Relaxed structures: Pmc21 InGaN2(100) [wurtzite (11-20)] on P21/c Ca3WO6(001)

1 cell of InGaN2(100) on 1 of Ca3WO6(001), with [001] along [100]; the film is strained by +1.3% and −0.6% in the plane and −0.1% along its normal. The learned potential PET-MAD placed the film on the substrate, for up to three pairs of terminations. DFT then relaxed up to 6 Å on each side of the interface, with the rest of the substrate held and the rest of the film rigid, and the same atoms of each slab alone.

The strained slab of Pmc21 InGaN2(100) [wurtzite (11-20)] alone (14 Ga, 14 In and 28 N atoms), relaxed in r2SCAN+rVV10:
56
Lattice="5.5181 0 0 0 5.8114 0 0 0 35.84" pbc="T T F"
N 5.218 3.352 7.085
N 2.459 5.486 7.086
In 3.157 3.519 7.163
In 0.398 5.318 7.164
Ga 3.039 0.569 8.693
N 4.994 0.689 8.675
N 2.235 2.337 8.676
Ga 0.28 2.457 8.693
N 5.229 3.346 10.394
In 3.047 3.405 10.378
In 0.287 5.432 10.378
N 2.47 5.491 10.394
Ga 3.046 0.575 12.044
N 5.001 0.678 12.043
N 2.243 2.348 12.045
Ga 0.289 2.45 12.044
N 5.226 3.347 13.712
In 3.045 3.413 13.714
In 0.286 5.425 13.712
N 2.465 5.49 13.714
Ga 3.046 0.575 15.383
N 5.001 0.678 15.382
N 2.243 2.348 15.383
Ga 0.289 2.45 15.382
N 5.226 3.347 17.051
In 3.045 3.413 17.052
In 0.286 5.425 17.051
N 2.465 5.49 17.053
Ga 3.046 0.575 18.721
N 5.001 0.678 18.72
N 2.243 2.348 18.722
Ga 0.289 2.45 18.721
N 5.226 3.347 20.389
In 3.045 3.413 20.391
In 0.286 5.425 20.39
N 2.465 5.49 20.391
Ga 3.046 0.575 22.06
N 5.001 0.678 22.059
N 2.243 2.348 22.06
Ga 0.289 2.45 22.059
N 5.226 3.347 23.728
In 3.045 3.413 23.73
In 0.286 5.425 23.728
N 2.465 5.49 23.73
Ga 3.049 0.596 25.361
N 5.005 0.659 25.41
Ga 0.291 2.432 25.361
N 2.248 2.369 25.412
N 5.2 3.339 27.032
N 2.441 5.499 27.031
In 3.023 3.449 27.137
In 0.264 5.39 27.136
Ga 3.131 0.806 28.444
Ga 0.373 2.219 28.447
N 4.936 0.665 28.762
N 2.178 2.361 28.765

The interface (15 Ca, 14 Ga, 14 In, 28 N, 30 O and 5 W atoms), relaxed in r2SCAN+rVV10:
106
Lattice="5.5181 0 0 0 5.8114 0 0 0 56" pbc="T T F"
O 0.948 4.418 6.961
O 1.636 1.131 7.492
Ca 2.792 3.073 7.531
W 0.288 5.799 7.93
O 4.601 1.487 8.124
O 4.194 4.713 8.236
Ca 3.065 0.414 9.591
O 0.895 5.412 9.601
Ca 5.452 3.156 9.651
O 2.243 2.666 9.836
O 3.798 4.499 11.13
O 4.402 1.844 11.211
W 2.839 2.919 11.645
Ca 0.091 5.791 11.72
O 1.284 3.922 12.067
O 1.936 1.302 12.229
O 3.485 3.217 13.457
Ca 0.178 2.558 13.606
Ca 2.752 5.464 13.703
O 4.964 0.311 13.851
O 0.994 4.208 15.08
O 1.647 1.016 15.242
W 0.073 0 15.646
Ca 2.833 2.906 15.646
O 4.019 4.796 16.05
O 4.671 1.604 16.213
O 0.702 5.5 17.441
Ca 2.913 0.348 17.59
Ca 5.487 3.253 17.686
O 2.18 2.595 17.835
O 3.729 4.51 19.063
O 4.381 1.89 19.225
Ca 0.049 0 19.63
W 2.808 2.906 19.63
O 1.235 3.922 20.034
O 1.887 1.302 20.196
O 3.435 3.223 21.42
Ca 0.12 2.552 21.583
Ca 2.703 5.477 21.687
O 4.949 0.276 21.774
O 0.913 4.185 23.181
O 1.581 1.01 23.277
W 5.463 0.008 23.602
Ca 2.831 2.917 23.611
O 3.842 4.887 23.874
O 4.625 1.68 23.975
Ca 0.254 3.084 25.338
Ca 2.705 0.386 25.435
O 0.324 5.646 25.476
O 2.407 2.588 25.864
N 4.984 3.497 27.399
N 2.284 5.15 27.427
Ga 3.066 3.409 27.467
Ga 0.406 5.135 27.594
In 0.32 2.418 29.024
In 3.084 0.405 29.053
N 5.256 0.355 29.08
N 2.489 2.469 29.098
Ga 3.085 3.387 30.736
N 5.042 3.48 30.72
N 2.282 5.154 30.736
Ga 0.334 5.242 30.755
N 5.266 0.344 32.395
In 3.086 0.41 32.396
In 0.326 2.422 32.395
N 2.506 2.488 32.396
Ga 3.087 3.384 34.065
N 5.042 3.487 34.064
N 2.284 5.157 34.065
Ga 0.33 5.259 34.065
N 5.266 0.344 35.733
In 3.086 0.41 35.735
In 0.326 2.422 35.733
N 2.506 2.488 35.735
Ga 3.087 3.384 37.404
N 5.042 3.487 37.402
N 2.284 5.157 37.404
Ga 0.33 5.259 37.403
N 5.266 0.344 39.072
In 3.086 0.41 39.073
In 0.326 2.422 39.072
N 2.506 2.488 39.074
Ga 3.087 3.384 40.742
N 5.042 3.487 40.741
N 2.284 5.157 40.743
Ga 0.33 5.259 40.742
N 5.266 0.344 42.41
In 3.086 0.41 42.412
In 0.326 2.422 42.41
N 2.506 2.488 42.412
Ga 3.087 3.384 44.081
N 5.042 3.487 44.08
N 2.284 5.157 44.081
Ga 0.33 5.259 44.08
N 5.274 0.341 45.739
In 3.091 0.407 45.738
In 0.332 2.426 45.737
N 2.515 2.493 45.741
Ga 3.08 3.384 47.436
N 5.035 3.493 47.444
N 2.276 5.153 47.446
Ga 0.321 5.262 47.436
In 3.204 0.538 48.938
In 0.447 2.295 48.934
N 5.254 0.338 49.048
N 2.496 2.497 49.049

The strained slab of Pmc21 InGaN2(100) [wurtzite (11-20)] alone (14 Ga, 14 In and 28 N atoms), relaxed in r2SCAN+rVV10:
56
Lattice="5.5181 0 0 0 5.8114 0 0 0 35.84" pbc="T T F"
N 4.998 3.47 7.079
N 2.239 5.163 7.079
Ga 3.193 3.611 7.399
Ga 0.434 5.022 7.398
In 3.079 0.44 8.704
In 0.32 2.381 8.703
N 5.251 0.333 8.813
N 2.491 2.489 8.814
N 5.057 3.461 10.429
N 2.298 5.172 10.43
Ga 3.1 3.401 10.478
Ga 0.341 5.232 10.477
N 5.275 0.339 12.11
In 3.094 0.405 12.112
In 0.335 2.417 12.11
N 2.514 2.483 12.112
Ga 3.095 3.379 13.78
N 5.05 3.482 13.779
N 2.292 5.152 13.781
Ga 0.339 5.254 13.78
N 5.275 0.339 15.449
In 0.335 2.417 15.449
In 3.094 0.405 15.45
N 2.514 2.483 15.45
Ga 3.095 3.379 17.119
N 5.05 3.482 17.118
N 2.292 5.152 17.12
Ga 0.339 5.254 17.119
N 5.275 0.339 18.787
In 3.094 0.405 18.789
In 0.335 2.417 18.787
N 2.514 2.483 18.789
Ga 3.095 3.379 20.458
N 5.05 3.482 20.457
N 2.292 5.152 20.458
Ga 0.339 5.254 20.457
N 5.275 0.339 22.126
In 3.094 0.405 22.127
In 0.335 2.417 22.126
N 2.514 2.483 22.128
Ga 3.095 3.379 23.796
N 5.05 3.482 23.795
N 2.292 5.152 23.797
Ga 0.339 5.254 23.796
N 5.282 0.335 25.454
In 3.099 0.402 25.454
In 0.34 2.421 25.452
N 2.523 2.488 25.456
Ga 3.089 3.379 27.151
N 5.044 3.488 27.16
N 2.284 5.147 27.162
Ga 0.33 5.257 27.151
In 0.455 2.29 28.65
In 3.212 0.533 28.653
N 5.263 0.333 28.763
N 2.505 2.491 28.764

The interface (15 Ca, 14 Ga, 14 In, 28 N, 30 O and 5 W atoms), relaxed in r2SCAN+rVV10:
106
Lattice="5.5181 0 0 0 5.8114 0 0 0 56" pbc="T T F"
O 0.672 5.48 7.104
Ca 2.68 0.311 7.444
O 2.389 2.595 7.425
Ca 0.253 3.37 7.469
O 3.769 4.553 8.72
O 4.558 1.985 8.903
Ca 0.073 0.022 9.232
W 2.929 2.909 9.226
O 1.299 3.881 9.609
O 2.031 1.234 9.709
O 3.476 3.202 11.054
Ca 0.183 2.562 11.18
Ca 2.757 5.456 11.278
O 4.964 0.319 11.438
O 0.994 4.208 12.656
O 1.647 1.016 12.818
W 0.073 0 13.222
Ca 2.833 2.906 13.222
O 4.019 4.796 13.627
O 4.671 1.604 13.789
O 0.702 5.5 15.017
Ca 2.913 0.348 15.166
Ca 5.487 3.253 15.262
O 2.18 2.595 15.411
O 3.729 4.51 16.639
O 4.381 1.89 16.802
Ca 0.049 0 17.206
W 2.808 2.906 17.206
O 1.235 3.922 17.61
O 1.887 1.302 17.772
O 3.436 3.217 19.001
Ca 0.129 2.558 19.149
Ca 2.703 5.464 19.246
O 4.915 0.311 19.395
O 0.945 4.208 20.623
O 1.596 1.018 20.773
W 0.028 0.005 21.19
Ca 2.789 2.904 21.172
O 3.983 4.786 21.616
O 4.616 1.596 21.752
O 0.669 5.516 22.985
Ca 2.877 0.349 23.155
Ca 5.435 3.276 23.217
O 2.127 2.593 23.331
O 3.659 4.466 24.646
O 4.31 1.915 24.722
W 2.724 2.884 25.123
Ca 0.045 0.126 25.157
O 0.954 3.632 25.367
O 2.097 1.095 25.594
N 3.083 3.394 27.123
In 5.262 3.453 27.162
In 2.407 5.503 27.204
N 0.285 5.46 27.425
N 3.277 0.766 28.82
N 0.525 2.391 28.813
Ga 2.475 2.523 28.816
Ga 5.228 0.623 28.911
N 3.044 3.441 30.48
In 5.231 3.499 30.482
In 2.456 5.527 30.51
N 0.286 5.572 30.582
Ga 5.217 0.686 32.175
N 3.262 0.789 32.174
N 0.502 2.459 32.175
Ga 2.456 2.561 32.175
N 3.038 3.457 33.843
In 5.218 3.524 33.845
In 2.46 5.535 33.843
N 0.28 5.601 33.845
Ga 5.217 0.686 35.513
N 3.262 0.789 35.512
N 0.502 2.459 35.514
Ga 2.456 2.561 35.513
N 3.038 3.457 37.182
In 5.218 3.524 37.183
In 2.46 5.535 37.182
N 0.28 5.601 37.183
Ga 5.217 0.686 38.852
N 3.262 0.789 38.851
N 0.502 2.459 38.853
Ga 2.456 2.561 38.852
N 3.038 3.457 40.52
In 5.218 3.524 40.522
In 2.46 5.535 40.52
N 0.28 5.601 40.522
Ga 5.217 0.686 42.19
N 3.262 0.789 42.189
N 0.502 2.459 42.191
Ga 2.456 2.561 42.19
N 3.038 3.457 43.859
In 5.218 3.524 43.86
In 2.46 5.535 43.859
N 0.28 5.601 43.861
Ga 5.215 0.706 45.492
N 3.258 0.769 45.541
N 0.497 2.479 45.542
Ga 2.454 2.542 45.492
N 3.064 3.449 47.163
N 0.305 5.609 47.162
In 5.241 3.56 47.268
In 2.481 5.5 47.267
Ga 5.133 0.917 48.575
Ga 2.372 2.329 48.578
N 3.327 0.776 48.893
N 0.567 2.471 48.896
